Relaxed surfaces of ThTc4Ge2 (Pnnm)

Miller indices refer to the conventional cell with roughly a = 7.3 Å, b = 7.7 Å, c = 4.2 Å. A slab's termination, or an adsorbate's site, needn't be the most stable one. Unless it was free, the lattice is the bulk crystal's, which may come from another functional.

A (110) slab (8 Ge, 16 Tc and 4 Th atoms), relaxed in RPBE with the first 12 atoms held:
28
Lattice="4.1751 0 0 0 10.8433 0 0 0 25.2441" pbc="T T F"
Tc 0 6.21 10.436
Tc 0 8.879 10.921
Tc 0 0.887 11.107
Ge 2.088 4.639 11.091
Tc 2.088 7.028 11.88
Tc 2.088 2.269 12.027
Ge 0 7.774 13.217
Th 0 4.638 13.382
Th 2.088 10.06 13.382
Ge 0 1.502 13.546
Tc 2.088 7.007 14.737
Tc 2.088 2.248 14.884
Ge 0 2.9 7.753
Th 2.088 5.166 8.113
Ge 0 7.515 8.129
Th 0 10.704 8.203
Tc 2.088 1.99 9.299
Tc 2.088 8.052 9.524
Tc 0 3.356 10.254
Ge 2.088 10.446 10.311
Tc 0 8.645 15.71
Tc 0 0.438 15.832
Tc 0 6.109 16.395
Tc 0 2.976 16.501
Ge 2.088 4.551 16.504
Ge 2.088 9.941 16.868
Tc 2.088 7.341 17.067
Tc 2.088 1.691 17.184

A (110) slab (8 Ge, 16 Tc and 4 Th atoms), relaxed in RPBE with the first 18 atoms held:
28
Lattice="4.1751 0 0 0 10.8433 0 0 0 25.2441" pbc="T T F"
Ge 0 2.9 6.503
Th 2.088 5.166 6.863
Ge 0 7.515 6.879
Th 0 10.704 6.953
Tc 2.088 1.99 8.049
Tc 2.088 8.052 8.274
Tc 0 3.356 9.004
Ge 2.088 10.446 9.061
Tc 0 6.21 9.186
Tc 0 8.879 9.671
Ge 2.088 4.639 9.841
Tc 0 0.887 9.857
Tc 2.088 7.028 10.63
Tc 2.088 2.269 10.777
Ge 0 7.774 11.967
Th 0 4.638 12.132
Th 2.088 10.06 12.132
Ge 0 1.502 12.296
Tc 2.088 7.027 13.249
Tc 2.088 2.262 13.405
Tc 0 8.722 14.412
Tc 0 0.497 14.554
Tc 0 6.135 14.968
Tc 0 3.103 15.088
Ge 2.088 4.629 15.289
Tc 2.088 7.418 15.627
Ge 2.088 10.027 15.616
Tc 2.088 1.834 15.776

A (110) slab (8 Ge, 16 Tc and 4 Th atoms), relaxed in RPBE with the first 16 atoms held:
28
Lattice="4.1751 0 0 0 10.8433 0 0 0 25.2441" pbc="T T F"
Tc 2.088 1.691 6.81
Tc 2.088 7.341 6.927
Ge 2.088 9.941 7.126
Tc 0 2.976 7.493
Ge 2.088 4.551 7.49
Tc 0 6.109 7.6
Tc 0 0.438 8.162
Tc 0 8.645 8.284
Tc 2.088 2.248 9.11
Tc 2.088 7.007 9.257
Ge 0 1.502 10.448
Th 0 4.638 10.612
Th 2.088 10.06 10.612
Ge 0 7.774 10.777
Tc 2.088 2.269 11.967
Tc 2.088 7.028 12.114
Tc 0 0.931 12.907
Ge 2.088 4.643 12.888
Tc 0 8.834 13.095
Tc 0 6.161 13.632
Ge 2.088 10.44 13.675
Tc 0 3.371 13.759
Tc 2.088 8.037 14.479
Tc 2.088 1.992 14.706
Th 0 10.703 15.787
Th 2.088 5.16 15.89
Ge 0 7.532 15.888
Ge 0 2.89 16.255

A (110) slab with N added as an adsorbate (16 Ge, 1 N, 32 Tc and 8 Th atoms), relaxed in RPBE with the first 32 atoms held:
57
Lattice="8.3501 0 0 0 10.8433 0 0 0 25.2441" pbc="T T F"
Tc 2.088 1.691 6.81
Tc 6.263 1.691 6.81
Tc 2.088 7.341 6.927
Tc 6.263 7.341 6.927
Ge 2.088 9.941 7.126
Ge 6.263 9.941 7.126
Tc 0 2.976 7.493
Tc 4.175 2.976 7.493
Ge 2.088 4.551 7.49
Ge 6.263 4.551 7.49
Tc 0 6.109 7.6
Tc 4.175 6.109 7.6
Tc 0 0.438 8.162
Tc 4.175 0.438 8.162
Tc 0 8.645 8.284
Tc 4.175 8.645 8.284
Tc 2.088 2.248 9.11
Tc 6.263 2.248 9.11
Tc 2.088 7.007 9.257
Tc 6.263 7.007 9.257
Ge 0 1.502 10.448
Ge 4.175 1.502 10.448
Th 0 4.638 10.612
Th 4.175 4.638 10.612
Th 2.088 10.06 10.612
Th 6.263 10.06 10.612
Ge 0 7.774 10.777
Ge 4.175 7.774 10.777
Tc 2.088 2.269 11.967
Tc 6.263 2.269 11.967
Tc 2.088 7.028 12.114
Tc 6.263 7.028 12.114
Tc 4.201 0.885 12.903
Tc 8.324 0.884 12.903
Ge 2.088 4.639 12.867
Ge 6.263 4.644 12.888
Tc 4.193 8.886 13.069
Tc 8.331 8.887 13.069
Tc 0.005 6.171 13.608
Tc 4.17 6.171 13.608
Ge 2.087 10.491 13.638
Tc 0.003 3.386 13.729
Tc 4.172 3.386 13.73
Ge 6.263 10.466 13.836
Tc 6.263 8.025 14.449
Tc 2.087 8.085 14.438
Tc 6.263 2.064 14.652
Tc 2.087 2.061 14.766
Th 2.089 5.167 15.866
Th 6.261 5.233 15.882
Ge 0.015 7.526 15.855
Ge 4.16 7.526 15.854
Th 0.146 10.689 15.982
Th 4.028 10.689 15.982
Ge 4.236 2.959 16.21
Ge 8.289 2.96 16.208
N 2.088 0.581 16.531

A (110) slab (16 Ge, 32 Tc and 8 Th atoms), relaxed in RPBE with the first 32 atoms held:
56
Lattice="8.3501 0 0 0 10.8433 0 0 0 25.2441" pbc="T T F"
Tc 2.088 1.691 6.81
Tc 6.263 1.691 6.81
Tc 2.088 7.341 6.927
Tc 6.263 7.341 6.927
Ge 2.088 9.941 7.126
Ge 6.263 9.941 7.126
Tc 0 2.976 7.493
Tc 4.175 2.976 7.493
Ge 2.088 4.551 7.49
Ge 6.263 4.551 7.49
Tc 0 6.109 7.6
Tc 4.175 6.109 7.6
Tc 0 0.438 8.162
Tc 4.175 0.438 8.162
Tc 0 8.645 8.284
Tc 4.175 8.645 8.284
Tc 2.088 2.248 9.11
Tc 6.263 2.248 9.11
Tc 2.088 7.007 9.257
Tc 6.263 7.007 9.257
Ge 0 1.502 10.448
Ge 4.175 1.502 10.448
Th 0 4.638 10.612
Th 4.175 4.638 10.612
Th 2.088 10.06 10.612
Th 6.263 10.06 10.612
Ge 0 7.774 10.777
Ge 4.175 7.774 10.777
Tc 2.088 2.269 11.967
Tc 6.263 2.269 11.967
Tc 2.088 7.028 12.114
Tc 6.263 7.028 12.114
Tc 0 0.927 12.908
Tc 4.175 0.927 12.908
Ge 2.088 4.642 12.887
Ge 6.262 4.642 12.887
Tc 0 8.843 13.092
Tc 4.175 8.843 13.091
Tc 0 6.161 13.629
Tc 4.175 6.161 13.629
Ge 2.088 10.444 13.675
Ge 6.263 10.445 13.675
Tc 0 3.376 13.757
Tc 4.175 3.375 13.757
Tc 2.088 8.039 14.472
Tc 6.262 8.04 14.473
Tc 2.087 1.997 14.705
Tc 6.263 1.997 14.707
Th 0.001 10.715 15.79
Th 4.174 10.715 15.79
Th 2.087 5.168 15.885
Th 6.263 5.169 15.885
Ge 0 7.541 15.882
Ge 4.175 7.541 15.882
Ge 4.176 2.899 16.254
Ge 8.349 2.899 16.253

A (211) slab with N added as an adsorbate (12 Ge, 1 N, 24 Tc and 6 Th atoms), relaxed in RPBE with the first 23 atoms held:
43
Lattice="8.9704 0 0 -3.8864 10.448 0 0 0 22.4531" pbc="T T F"
Ge 3.64 3.51 6.619
Tc 4.905 1.282 6.815
Ge -0.321 9.595 6.832
Ge -0.825 3.302 6.855
Tc 2.216 9.246 7.133
Th 1.511 1.356 7.358
Tc 1.348 4.719 7.373
Th 4.005 6.551 7.388
Tc -1.387 5.704 7.603
Tc 0.674 7.32 7.588
Tc -2.043 8.113 7.845
Ge 4.64 9.444 7.9
Tc 7.174 1.281 8.033
Tc 5.784 3.798 8.033
Tc 4.352 1.514 9.051
Tc 3.042 4.011 9.156
Ge 1.727 6.17 9.534
Ge 6.114 5.883 9.64
Tc -1.196 9.952 9.815
Tc -0.722 7.311 9.915
Th -0.373 3.925 9.977
Th 2.169 9.149 9.977
Tc 5.535 8.346 10.138
Tc -0.047 0.538 10.06
Ge 2.085 1.97 10.32
Ge 6.478 1.68 10.441
Tc 5.202 3.86 10.796
Tc 3.87 6.31 10.943
Tc 2.434 4.104 11.86
Tc 1.036 6.583 11.93
Ge -0.353 8.844 12.043
Tc -2.615 10.2 12.103
Tc 0.611 2.149 12.373
Tc 7.473 0.659 12.465
Th 4.157 1.313 12.623
Tc 6.889 3.279 12.558
Th -2.254 6.473 12.611
Ge 4.476 8.615 12.585
Ge 0.107 4.557 13.109
Tc 1.961 8.822 13.075
Tc 3.236 6.534 13.229
Ge 4.556 4.359 13.329
N 5.9 0.255 13.573

A (211) slab (12 Ge, 24 Tc and 6 Th atoms), relaxed in RPBE with the first 23 atoms held:
42
Lattice="8.9704 0 0 -3.8864 10.448 0 0 0 22.4531" pbc="T T F"
Ge 3.64 3.51 6.619
Tc 4.905 1.282 6.815
Ge -0.321 9.595 6.832
Ge -0.825 3.302 6.855
Tc 2.216 9.246 7.133
Th 1.511 1.356 7.358
Tc 1.348 4.719 7.373
Th 4.005 6.551 7.388
Tc -1.387 5.704 7.603
Tc 0.674 7.32 7.588
Tc -2.043 8.113 7.845
Ge 4.64 9.444 7.9
Tc 7.174 1.281 8.033
Tc 5.784 3.798 8.033
Tc 4.352 1.514 9.051
Tc 3.042 4.011 9.156
Ge 1.727 6.17 9.534
Ge 6.114 5.883 9.64
Tc -1.196 9.952 9.815
Tc -0.722 7.311 9.915
Th -0.373 3.925 9.977
Th 2.169 9.149 9.977
Tc 5.535 8.346 10.138
Tc -0.024 0.538 10.038
Ge 2.112 1.966 10.315
Ge 6.498 1.68 10.418
Tc 5.183 3.84 10.796
Tc 3.874 6.338 10.902
Tc 2.443 4.053 11.919
Tc 1.054 6.57 11.92
Ge -0.302 8.854 12.051
Tc -2.587 10.189 12.11
Tc 7.552 0.534 12.365
Tc 0.643 2.147 12.353
Th 4.223 1.299 12.567
Tc 6.88 3.134 12.579
Th -2.255 6.491 12.595
Tc 2.123 9.057 12.817
Ge 0.082 4.549 13.098
Tc 3.321 6.567 13.137
Ge 4.662 8.703 13.115
Ge 4.584 4.338 13.336
